Relaxed structures from a DFT study of interstitial H in amorphous In-Ga-Zn oxide (In:Ga:Zn = 5:1:6)

They can include metastable forms and reference structures, such as a clean host or a free molecule. Learned potentials proposed many of the starting structures, and made any amorphous part.

A periodic cell (Ga6HIn30O90Zn36, charge +1), relaxed in HSE06:
163
Lattice="12.7649 0 0 0 12.7649 0 0 0 12.7649" pbc="T T T"
In 11.448 0.396 0.004
Zn 3.163 6.766 0.116
O 2.971 4.333 0.274
Zn 7.325 8.39 0.287
Ga 1.897 12.702 0.328
O 7.456 10.45 0.364
O 8.614 6.94 0.505
Zn 10.342 7.829 0.484
O 9.389 12.586 0.508
O 5.605 2.938 0.626
Zn 5.841 4.894 0.587
O 5.052 6.684 0.671
Zn 3.65 2.638 0.793
H 3.984 9.555 0.805
Zn 9.044 2.453 0.881
O 9.629 4.375 1.018
O 0.012 4.842 0.974
O 11.042 2.082 1.238
O 10.173 9.576 1.54
Ga 11.347 3.883 1.588
O 4.161 9.722 1.741
Zn 1.891 4.647 1.843
O 2.146 6.703 1.754
O 0.596 9.303 1.844
O 5.444 12.737 1.768
In 0.151 7.106 1.903
In 6.089 10.647 1.979
O 2.163 12.141 2.046
O 11.793 12.349 2.05
Zn 6.23 1.999 2.154
O 6.785 8.603 2.202
O 8.082 1.603 2.281
In 8.883 5.862 2.346
O 10.88 6.705 2.288
Ga 5.754 7.087 2.336
O 6.798 5.495 2.385
Zn 8.791 12.556 2.447
O 3.204 2.361 2.716
In 11.864 10.487 2.828
Zn 8.706 9.26 2.896
In 2.473 10.225 2.971
In 3.677 0.35 3.066
In 11.607 1.258 3.259
O 7.763 11.024 3.291
O 11.695 3.423 3.353
Zn 2.874 6.715 3.575
O 2.123 4.872 3.827
O 4.807 6.918 3.845
O 6.307 2.802 3.948
O 8.918 4.224 3.905
O 8.763 7.495 3.878
O 9.707 0.661 4.139
O 0.265 7.258 4.087
O 4.033 11.256 4.071
Zn 8.398 2.243 4.17
Zn 6.915 4.66 4.165
O 0.763 10.607 4.222
In 10.895 7.441 4.278
O 10.826 9.561 4.33
O 2.732 8.575 4.366
O 0.33 1.058 4.68
In 2.844 3.026 4.727
Ga 10.559 4.008 4.696
O 3.805 1.11 5.054
Zn 0.625 5.323 5.142
Zn 0.905 8.81 5.056
O 11.348 5.556 5.16
Zn 7.326 11.097 5.225
In 4.54 8.34 5.377
Zn 0.593 12.09 5.462
In 5.77 1.808 5.687
O 7.102 5.729 5.814
O 6.527 9.022 5.849
O 10.672 2.692 5.941
In 8.09 7.611 5.898
O 6.176 12.503 5.933
Zn 9.853 12.667 5.902
O 1.289 3.48 6.018
Zn 12.575 2.175 6.145
In 4.119 11.964 6.089
O 7.681 2.558 6.317
O 10.143 7.877 6.345
O 8.9 10.913 6.33
O 4.465 3.348 6.393
In 10.865 9.907 6.445
O 11.62 11.908 6.396
Zn 5.278 5.168 6.538
O 4.081 6.658 6.523
O 2.04 11.893 6.84
O 0.365 9.131 6.916
O 4.133 9.888 6.928
Zn 11.145 6.265 7.02
Zn 7.9 4.474 7.234
O 0.369 5.765 7.162
O 9.698 5.163 7.594
Zn 10.561 3.345 7.785
In 2.17 9.948 7.8
O 9.48 0.181 7.968
O 4.141 0.432 8.035
Zn 0.459 7.462 8.008
In 6.018 9.382 7.961
In 1.13 3.988 8.098
In 8.09 1.661 8.152
O 12.306 2.63 8.168
O 6.192 4.646 8.236
O 8.074 8.96 8.348
Zn 11.42 12.37 8.317
Ga 2.282 0.118 8.484
In 4.242 2.718 8.51
In 3.718 6.589 8.536
O 10.73 10.417 8.576
In 8.629 11.024 8.567
O 2.994 4.632 8.691
O 2.205 8.013 8.713
O 2.145 1.927 8.906
O 5.42 7.727 8.992
O 6.433 11.107 9.043
O 6.294 1.81 9.075
O 9.131 3.127 9.059
O 11.533 7.103 9.064
O 0.327 12.7 9.196
Zn 5.579 0.016 9.306
Zn 10.028 5.744 9.433
O 2.543 11.193 9.46
In 11.187 8.937 9.922
In 6.388 5.714 9.951
Zn 8.203 8.255 10.147
In 0.278 1.863 10.224
O 8.355 6.347 10.169
O 4.421 3.084 10.549
O 0.802 3.915 10.456
O 0.364 9.354 10.493
Zn 0.586 11.39 10.54
O 4.388 6.055 10.601
Zn 1.767 7.993 10.627
O 8.54 11.448 10.695
Zn 9.961 2.916 10.786
O 11.132 1.439 10.925
In 2.889 4.459 10.931
Zn 4.911 7.953 11.034
O 10.628 4.86 11.105
Zn 3.272 10.513 11.185
Zn 6.677 10.661 11.201
In 6.324 2.662 11.302
O 6.655 8.636 11.273
O 1.708 6.269 11.43
O 9.742 8.803 11.358
O 6.234 0.538 11.459
Zn 8.251 0.334 11.695
O 6.933 4.681 11.704
In 12.581 5.425 11.682
O 3.256 8.611 11.728
O 8.397 2.257 11.815
Zn 8.809 5.406 12.008
O 4.895 11.058 11.974
O 11.598 11.1 11.977
O 0.658 0.931 12.224
O 1.675 11.083 12.192
In 9.522 10.627 12.497
O 12.198 7.55 12.646
In 0.166 9.618 12.631
O 3.436 0.885 12.707
Ga 5.003 12.734 12.682

A periodic cell (Ga6HIn30O90Zn36, charge -1), relaxed in r2SCAN:
163
Lattice="12.7649 0 0 0 12.7649 0 0 0 12.7649" pbc="T T T"
O 3.275 0.892 0.135
Zn 3.22 6.666 0.124
O 2.974 4.376 0.267
Zn 7.159 8.338 0.35
O 8.526 6.904 0.536
Zn 10.251 7.845 0.516
O 7.305 10.414 0.479
Ga 1.656 12.644 0.538
O 9.401 12.597 0.467
O 5.649 2.89 0.688
Zn 5.886 4.833 0.667
O 5.117 6.614 0.715
Zn 3.664 2.677 0.823
O 12.742 4.897 0.847
Zn 9.113 2.295 0.882
O 11.18 2.032 0.988
O 9.579 4.29 1.001
Ga 11.35 3.859 1.415
O 12.551 12.392 1.461
O 10.074 9.6 1.646
O 2.112 6.73 1.718
O 5.511 0.045 1.757
Zn 1.833 4.686 1.805
In 0.101 7.141 1.849
O 4.107 9.683 1.773
O 0.445 9.308 1.899
Zn 6.433 1.918 2.148
In 5.936 10.63 2.188
O 2.307 12.151 2.202
O 10.826 6.696 2.265
O 6.732 8.547 2.298
In 8.856 5.806 2.368
Ga 5.712 7.027 2.415
Zn 8.867 12.399 2.428
O 8.316 1.52 2.47
O 6.775 5.443 2.496
O 3.156 2.424 2.723
In 11.956 1.153 2.872
Zn 8.575 9.2 2.93
In 11.81 10.668 2.85
In 3.808 0.436 3.054
In 2.56 10.25 3.068
O 11.7 3.319 3.174
O 7.729 11.001 3.354
O 10.589 12.364 3.467
Zn 2.758 6.779 3.573
O 2.078 4.895 3.773
O 6.342 2.755 3.947
O 8.897 4.182 3.903
O 4.703 6.876 3.883
O 8.751 7.494 3.97
O 0.287 7.21 4.079
O 4.312 11.238 4.056
O 0.791 10.695 4.2
Zn 6.936 4.631 4.286
In 10.882 7.423 4.275
Zn 8.343 2.215 4.395
O 2.659 8.6 4.445
O 11.104 9.485 4.443
Ga 10.594 3.911 4.531
O 0.409 1.116 4.562
In 2.795 3.059 4.71
O 3.795 1.108 5.048
Zn 0.756 8.877 5.01
H 8.682 0.677 5.07
Zn 0.615 5.37 5.091
O 11.343 5.464 5.063
Zn 7.335 11.134 5.287
In 4.512 8.356 5.378
Zn 0.568 12.159 5.435
Zn 9.947 12.458 5.435
In 5.71 1.828 5.719
O 10.582 2.62 5.813
O 7.116 5.728 5.927
O 6.499 9.041 5.855
Zn 12.505 2.159 6.036
O 1.189 3.538 5.958
In 8.111 7.656 6.055
In 4.161 11.952 6.082
O 6.219 12.534 6.052
O 4.403 3.425 6.32
O 8.96 10.83 6.302
O 7.559 2.67 6.407
O 10.206 7.808 6.417
O 11.586 11.974 6.369
Zn 5.26 5.211 6.523
O 4.047 6.68 6.539
In 10.94 9.871 6.528
O 2.056 11.926 6.704
Zn 11.15 6.138 6.914
O 0.311 9.147 6.942
O 4.082 9.898 6.927
O 0.303 5.839 7.184
Zn 7.848 4.447 7.436
Zn 10.448 3.307 7.689
O 9.698 5.188 7.651
In 2.109 10.01 7.834
O 4.156 0.556 7.933
O 12.21 2.627 8.028
In 5.936 9.405 7.958
In 8.02 1.518 8.089
In 1.069 3.998 8.05
Zn 0.325 7.515 8.137
O 9.426 0.093 8.245
Ga 2.263 0.195 8.325
O 6.033 4.606 8.294
O 8.008 8.876 8.294
Zn 11.352 12.389 8.321
In 4.267 2.805 8.495
In 3.629 6.61 8.545
O 10.7 10.377 8.619
In 8.595 10.962 8.58
O 2.1 2.01 8.738
O 2.941 4.648 8.666
O 2.141 8.055 8.726
O 8.985 3.112 8.949
O 5.359 7.736 8.998
O 6.398 11.126 9.008
O 6.263 1.795 9.121
O 0.333 12.666 9.052
Zn 5.463 -0.001 9.304
O 2.65 11.375 9.318
Zn 10.051 5.906 9.433
O 11.646 7.147 9.479
In 0.236 1.826 10.036
In 6.307 5.719 9.999
O 8.292 6.33 10.131
Zn 8.16 8.249 10.146
In 11.242 9.139 10.182
O 0.701 3.902 10.361
O 0.493 9.534 10.524
O 4.335 3.059 10.583
O 4.32 6.05 10.62
Zn 1.17 11.547 10.584
O 11.065 1.457 10.742
Zn 9.859 2.928 10.68
Zn 1.748 8.076 10.668
O 8.4 11.354 10.762
In 2.785 4.455 10.906
Zn 4.853 8.008 10.954
O 10.518 4.839 11.068
In 6.287 2.645 11.29
O 1.629 6.273 11.323
O 6.606 8.626 11.29
Zn 6.551 10.659 11.283
O 9.615 8.738 11.404
O 6.15 0.547 11.492
In 12.461 5.582 11.497
Zn 8.178 0.296 11.641
O 6.911 4.651 11.725
O 0.721 0.548 11.779
O 8.389 2.207 11.819
O 3.241 8.385 11.841
O 11.355 10.912 11.89
O 4.788 11.128 11.918
Zn 8.773 5.388 12.006
O 1.792 10.97 12.449
In 11.427 0.287 12.451
O 12.104 7.627 12.605
In 9.336 10.556 12.582
Ga 4.865 0.004 12.693
In 0.123 9.719 12.676
Zn 3.485 10.032 12.759

A periodic cell (Ga6HIn30O90Zn36, charge -1), relaxed in HSE06:
163
Lattice="12.7649 0 0 0 12.7649 0 0 0 12.7649" pbc="T T T"
Zn 3.465 10.019 0.015
O 3.26 0.897 0.134
Zn 3.211 6.656 0.132
O 2.959 4.372 0.263
Zn 7.174 8.334 0.353
O 8.548 6.905 0.529
Zn 10.271 7.852 0.507
O 7.341 10.411 0.487
Ga 1.654 12.624 0.537
O 9.412 12.602 0.454
O 5.641 2.897 0.688
Zn 5.894 4.839 0.66
O 5.102 6.606 0.734
Zn 3.659 2.678 0.832
Zn 9.12 2.294 0.871
O 12.748 4.848 0.871
O 11.179 2.018 1.017
O 9.596 4.287 1.001
Ga 11.348 3.837 1.445
O 12.572 12.412 1.468
O 10.074 9.609 1.634
O 2.093 6.718 1.722
O 5.489 0.054 1.773
Zn 1.839 4.678 1.826
In 0.099 7.153 1.849
O 4.115 9.713 1.802
O 0.377 9.297 1.873
Zn 6.421 1.908 2.143
In 5.949 10.642 2.136
O 2.336 12.148 2.192
In 8.873 5.805 2.344
O 10.841 6.684 2.264
O 6.72 8.554 2.285
Ga 5.71 7.03 2.419
Zn 8.88 12.409 2.404
O 8.306 1.522 2.452
O 6.794 5.461 2.481
O 3.152 2.438 2.74
In 11.816 10.662 2.845
In 11.968 1.143 2.88
Zn 8.559 9.216 2.886
In 3.792 0.456 3.072
In 2.615 10.289 3.125
O 11.7 3.303 3.194
O 7.712 11.022 3.331
O 10.6 12.351 3.447
Zn 2.753 6.794 3.569
O 2.092 4.9 3.797
O 6.341 2.746 3.947
O 8.914 4.182 3.884
O 4.699 6.887 3.882
O 8.766 7.492 3.907
O 0.291 7.209 4.068
O 4.291 11.294 4.092
Zn 6.946 4.615 4.247
O 0.805 10.702 4.163
In 10.891 7.423 4.255
Zn 8.342 2.219 4.374
Ga 10.599 3.922 4.539
O 2.67 8.614 4.461
O 11.156 9.469 4.454
O 0.385 1.096 4.571
In 2.811 3.077 4.725
Zn 0.741 8.892 4.986
H 8.677 0.66 5.052
O 3.801 1.14 5.054
Zn 0.618 5.378 5.108
O 11.337 5.479 5.065
Zn 7.397 11.306 5.246
In 4.495 8.312 5.421
Zn 0.57 12.137 5.434
Zn 9.985 12.459 5.415
In 5.712 1.852 5.723
O 10.591 2.627 5.813
O 7.114 5.69 5.889
In 8.088 7.591 5.938
O 6.477 8.908 5.911
Zn 12.516 2.175 6.032
O 1.21 3.53 5.967
In 4.159 11.971 6.099
O 6.205 12.577 6.063
O 8.956 10.852 6.281
O 7.566 2.656 6.407
O 4.41 3.415 6.359
O 10.145 7.81 6.367
O 11.59 11.949 6.365
In 10.903 9.861 6.521
Zn 5.273 5.202 6.561
O 4.029 6.644 6.563
O 2.061 11.918 6.704
Zn 11.131 6.171 6.919
O 0.328 9.162 6.924
O 4.104 9.902 6.93
O 0.299 5.827 7.178
Zn 7.868 4.444 7.427
Zn 10.464 3.31 7.688
O 9.709 5.179 7.657
In 2.132 9.998 7.815
O 4.129 0.543 7.939
O 12.229 2.646 8.038
In 5.969 9.385 7.965
In 8.012 1.53 8.097
In 1.072 4.001 8.051
Zn 0.348 7.524 8.093
O 9.4 0.097 8.259
Ga 2.235 0.176 8.328
O 6.084 4.632 8.303
Zn 11.344 12.37 8.306
O 8.021 8.945 8.378
In 4.227 2.769 8.503
In 3.626 6.604 8.563
O 10.694 10.389 8.599
In 8.584 10.98 8.602
O 2.099 1.995 8.739
O 2.933 4.643 8.676
O 2.148 8.053 8.729
O 9.004 3.096 8.945
O 5.348 7.738 9.005
O 6.378 11.123 9.008
O 0.32 12.681 9.047
O 6.253 1.786 9.115
O 11.572 7.218 9.316
O 2.609 11.354 9.311
Zn 5.46 12.758 9.273
Zn 10.046 5.923 9.437
In 0.243 1.82 10.041
In 6.313 5.725 10.002
In 11.229 9.13 10.13
O 8.289 6.342 10.151
Zn 8.156 8.263 10.189
O 0.723 3.871 10.39
O 0.458 9.509 10.539
O 4.339 3.064 10.569
O 4.327 6.041 10.614
Zn 1.144 11.534 10.588
Zn 9.859 2.926 10.679
Zn 1.734 8.062 10.67
O 11.093 1.486 10.781
O 8.385 11.361 10.773
In 2.793 4.449 10.907
Zn 4.839 8.004 10.956
O 10.544 4.856 11.063
In 6.276 2.645 11.293
O 1.612 6.248 11.299
O 6.587 8.626 11.314
Zn 6.546 10.656 11.296
O 9.649 8.76 11.406
O 6.137 0.562 11.519
In 12.491 5.494 11.568
Zn 8.158 0.3 11.661
O 6.907 4.645 11.713
O 0.726 0.527 11.771
O 8.379 2.214 11.814
O 3.226 8.373 11.85
O 11.364 10.941 11.9
Zn 8.776 5.395 11.993
O 4.803 11.12 11.991
In 11.445 0.295 12.463
O 1.77 10.946 12.458
O 12.116 7.583 12.6
In 9.357 10.572 12.565
Ga 4.849 0.016 12.708
In 0.091 9.707 12.662

A periodic cell (Ga6HIn30O90Zn36, charge -1), relaxed in r2SCAN:
163
Lattice="12.7649 0 0 0 12.7649 0 0 0 12.7649" pbc="T T T"
Zn 3.232 6.652 0.125
O 3.285 0.889 0.168
O 2.953 4.381 0.27
Zn 7.156 8.376 0.409
O 8.522 6.917 0.55
Zn 10.245 7.863 0.521
O 7.29 10.441 0.503
Ga 1.67 12.631 0.508
O 9.432 12.612 0.453
O 5.636 2.927 0.731
Zn 5.896 4.861 0.699
Zn 3.663 2.69 0.832
O 12.735 4.926 0.816
O 5.123 6.639 0.755
O 11.21 2.058 0.913
Zn 9.123 2.305 0.881
O 9.571 4.305 1.016
Ga 11.351 3.88 1.369
O 12.569 12.39 1.392
O 10.079 9.634 1.639
O 2.094 6.737 1.7
O 5.502 0.053 1.805
Zn 1.798 4.688 1.796
In 0.09 7.164 1.844
O 4.128 9.716 1.758
O 0.448 9.326 1.888
Zn 6.424 1.915 2.156
O 2.27 12.146 2.204
O 10.829 6.711 2.278
In 5.953 10.653 2.279
In 8.867 5.83 2.39
O 6.75 8.58 2.366
Zn 8.92 12.423 2.399
O 8.32 1.534 2.477
O 6.796 5.467 2.525
Ga 5.731 7.052 2.455
O 3.102 2.434 2.715
In 12.071 1.187 2.771
In 11.798 10.682 2.841
In 3.769 0.447 3.042
Zn 8.633 9.241 3.018
In 2.554 10.238 3.043
O 11.738 3.315 3.121
O 7.801 11.068 3.366
O 10.661 12.481 3.423
Zn 2.766 6.765 3.534
O 2.064 4.903 3.759
O 6.326 2.79 3.949
O 8.921 4.168 3.921
O 4.688 6.824 3.891
O 8.764 7.498 4.007
O 4.316 11.245 4.029
O 0.259 7.218 4.096
O 0.767 10.668 4.192
Zn 6.951 4.678 4.322
In 10.884 7.403 4.308
Zn 8.284 2.242 4.374
O 2.652 8.585 4.417
O 10.99 9.507 4.384
O 0.432 1.102 4.529
Ga 10.622 3.836 4.495
In 2.84 3.096 4.704
H 8.64 0.54 5.049
O 3.807 1.113 5.027
Zn 0.773 8.863 5.027
Zn 0.629 5.376 5.094
O 11.363 5.377 5.073
Zn 10.257 0.28 5.346
Zn 7.689 11.541 5.286
In 4.454 8.267 5.42
Zn 0.578 12.143 5.41
In 5.695 1.855 5.723
O 10.607 2.416 5.705
Zn 12.618 2.154 6.023
O 1.235 3.554 5.96
O 7.149 5.715 5.976
O 6.383 8.812 5.954
In 4.199 11.926 6.043
In 8.165 7.785 6.125
O 6.262 12.595 6.084
O 4.408 3.438 6.33
O 11.554 12.031 6.332
O 7.601 2.619 6.386
O 10.282 7.784 6.431
O 8.781 10.423 6.377
In 10.88 9.94 6.456
Zn 5.295 5.229 6.564
O 3.964 6.595 6.567
O 2.062 11.919 6.661
Zn 11.165 6.09 6.913
O 0.292 9.176 6.927
O 4.063 9.894 6.924
O 0.326 5.852 7.187
Zn 7.873 4.416 7.414
Zn 10.445 3.204 7.659
O 9.755 5.09 7.658
O 4.135 0.562 7.843
In 2.102 10.017 7.816
O 12.229 2.613 7.955
In 5.922 9.324 7.962
O 9.367 0 8.095
In 7.962 1.444 8.098
In 1.076 4.015 8.053
Zn 0.293 7.545 8.124
Ga 2.248 0.193 8.27
O 6.052 4.524 8.315
Zn 11.311 12.368 8.329
O 7.985 8.766 8.383
In 4.279 2.797 8.511
In 3.585 6.596 8.584
O 10.704 10.372 8.593
In 8.57 10.863 8.572
O 2.102 1.998 8.72
O 2.951 4.622 8.694
O 2.12 8.066 8.72
O 8.989 3.017 8.916
O 5.338 7.672 9.032
O 6.371 11.05 9.015
O 0.321 12.651 9.001
Zn 5.41 12.662 9.139
O 6.221 1.689 9.159
O 2.661 11.398 9.285
Zn 10.048 5.876 9.426
O 11.643 7.13 9.498
In 0.249 1.807 9.998
In 6.293 5.679 10
O 8.293 6.269 10.144
Zn 8.146 8.188 10.228
In 11.233 9.142 10.17
O 0.684 3.889 10.33
O 0.489 9.542 10.507
O 4.332 3.034 10.603
Zn 1.185 11.546 10.554
O 11.062 1.415 10.654
Zn 9.874 2.918 10.658
O 4.315 6.013 10.667
Zn 1.749 8.09 10.668
O 8.394 11.36 10.748
In 2.771 4.432 10.917
Zn 4.866 7.964 10.995
O 10.519 4.817 11.07
In 6.28 2.636 11.339
O 1.62 6.269 11.278
O 6.596 8.627 11.34
Zn 6.545 10.668 11.29
O 9.622 8.738 11.415
In 12.448 5.614 11.46
Zn 8.194 0.308 11.654
O 0.74 0.539 11.732
O 6.235 0.585 11.67
O 8.425 2.234 11.815
O 6.896 4.646 11.75
O 3.239 8.376 11.848
O 11.344 10.911 11.861
O 4.768 11.172 11.855
Zn 8.765 5.375 12.025
In 11.434 0.286 12.393
O 1.81 10.961 12.425
O 12.099 7.647 12.601
In 9.322 10.565 12.577
In 0.12 9.736 12.662
Zn 3.522 10.037 12.735
Ga 4.882 12.761 12.731

A periodic cell (Ga6HIn30O90Zn36, charge -1), relaxed in HSE06:
163
Lattice="12.7649 0 0 0 12.7649 0 0 0 12.7649" pbc="T T T"
Zn 3.222 6.652 0.136
O 3.268 0.895 0.166
O 2.944 4.382 0.263
Zn 7.172 8.372 0.406
O 9.44 12.614 0.445
O 8.54 6.916 0.543
Zn 10.261 7.869 0.51
O 7.32 10.438 0.514
Ga 1.665 12.615 0.509
O 5.626 2.932 0.73
Zn 5.899 4.863 0.689
Zn 3.654 2.693 0.839
O 12.741 4.883 0.837
O 5.107 6.626 0.77
O 11.207 2.045 0.944
Zn 9.132 2.298 0.866
O 9.588 4.3 1.014
Ga 11.351 3.859 1.397
O 12.591 12.418 1.402
O 10.071 9.639 1.633
O 2.077 6.73 1.709
O 5.476 0.057 1.814
Zn 1.808 4.687 1.812
In 0.087 7.176 1.845
O 4.132 9.738 1.782
O 0.377 9.318 1.866
Zn 6.413 1.901 2.146
In 5.96 10.662 2.232
O 2.299 12.14 2.196
O 10.841 6.699 2.277
In 8.881 5.822 2.364
O 6.737 8.581 2.351
Zn 8.917 12.424 2.389
O 8.307 1.53 2.452
O 6.812 5.477 2.511
Ga 5.732 7.049 2.453
O 3.1 2.447 2.73
In 12.068 1.174 2.783
In 11.795 10.671 2.842
Zn 8.606 9.243 2.971
In 3.756 0.463 3.054
O 11.737 3.299 3.141
In 2.601 10.272 3.093
O 7.773 11.072 3.355
O 10.662 12.459 3.407
Zn 2.768 6.783 3.536
O 2.083 4.912 3.782
O 8.933 4.157 3.902
O 4.693 6.849 3.891
O 8.77 7.479 3.949
O 6.327 2.767 3.95
O 0.258 7.221 4.087
O 4.298 11.281 4.055
O 0.776 10.671 4.159
Zn 6.959 4.64 4.278
In 10.889 7.406 4.286
Zn 8.288 2.232 4.354
O 2.667 8.6 4.435
O 11.025 9.495 4.402
O 0.39 1.075 4.546
Ga 10.625 3.844 4.504
In 2.853 3.109 4.716
H 8.652 0.567 5.038
O 3.807 1.139 5.025
Zn 0.762 8.877 5.01
Zn 0.63 5.38 5.104
O 11.356 5.393 5.068
Zn 10.277 0.264 5.328
Zn 7.649 11.556 5.269
In 4.46 8.255 5.443
Zn 0.567 12.114 5.418
In 5.699 1.858 5.726
O 10.614 2.434 5.715
O 7.147 5.665 5.939
Zn 12.622 2.169 6.027
O 1.254 3.546 5.966
In 8.126 7.62 6.014
O 6.412 8.735 5.974
In 4.186 11.944 6.051
O 6.231 12.61 6.075
O 11.545 12.008 6.331
O 7.595 2.606 6.397
O 4.417 3.42 6.356
O 10.204 7.779 6.38
O 8.786 10.565 6.409
In 10.812 9.935 6.453
Zn 5.297 5.208 6.594
O 3.987 6.591 6.585
O 2.066 11.907 6.66
Zn 11.152 6.121 6.91
O 0.323 9.183 6.915
O 4.101 9.892 6.919
O 0.32 5.843 7.178
Zn 7.885 4.395 7.43
Zn 10.46 3.223 7.657
O 9.754 5.104 7.655
O 4.109 0.552 7.846
In 2.135 9.998 7.796
O 12.245 2.641 7.968
In 5.978 9.311 7.962
In 7.97 1.467 8.113
In 1.081 4.021 8.055
Zn 0.32 7.552 8.09
O 9.368 0.038 8.198
Ga 2.224 0.175 8.274
O 6.088 4.554 8.325
Zn 11.314 12.351 8.317
O 8.011 8.831 8.436
In 4.244 2.766 8.516
In 3.598 6.596 8.591
O 10.703 10.375 8.579
In 8.569 10.898 8.592
O 2.105 1.987 8.72
O 2.948 4.625 8.691
O 2.138 8.06 8.724
O 9.002 3.032 8.911
O 5.342 7.683 9.031
O 6.363 11.053 9.006
O 0.318 12.671 8.996
O 6.216 1.687 9.144
Zn 5.418 12.661 9.097
O 2.626 11.373 9.274
Zn 10.046 5.899 9.428
O 11.594 7.184 9.374
In 0.263 1.806 10.007
In 6.301 5.69 10.005
In 11.224 9.129 10.126
O 8.289 6.288 10.159
O 0.713 3.869 10.35
Zn 8.146 8.21 10.252
O 0.458 9.52 10.525
O 4.34 3.047 10.586
Zn 1.167 11.532 10.557
O 11.1 1.46 10.706
Zn 9.873 2.92 10.657
O 4.323 6.016 10.65
Zn 1.737 8.078 10.669
O 8.375 11.36 10.767
In 2.785 4.437 10.913
Zn 4.854 7.973 10.984
O 10.543 4.838 11.063
In 6.269 2.638 11.342
O 1.607 6.251 11.265
Zn 6.539 10.665 11.304
O 6.583 8.627 11.357
O 9.651 8.758 11.417
In 12.476 5.539 11.522
Zn 8.175 0.309 11.672
O 0.746 0.516 11.722
O 6.218 0.604 11.693
O 6.893 4.641 11.738
O 8.414 2.239 11.804
O 3.23 8.367 11.853
O 11.351 10.938 11.877
O 4.777 11.164 11.914
Zn 8.769 5.383 12.011
In 11.451 0.294 12.407
O 1.787 10.94 12.438
O 12.11 7.608 12.599
In 9.339 10.578 12.564
Ga 4.862 0.008 12.739
In 0.091 9.726 12.651
Zn 3.5 10.026 12.753
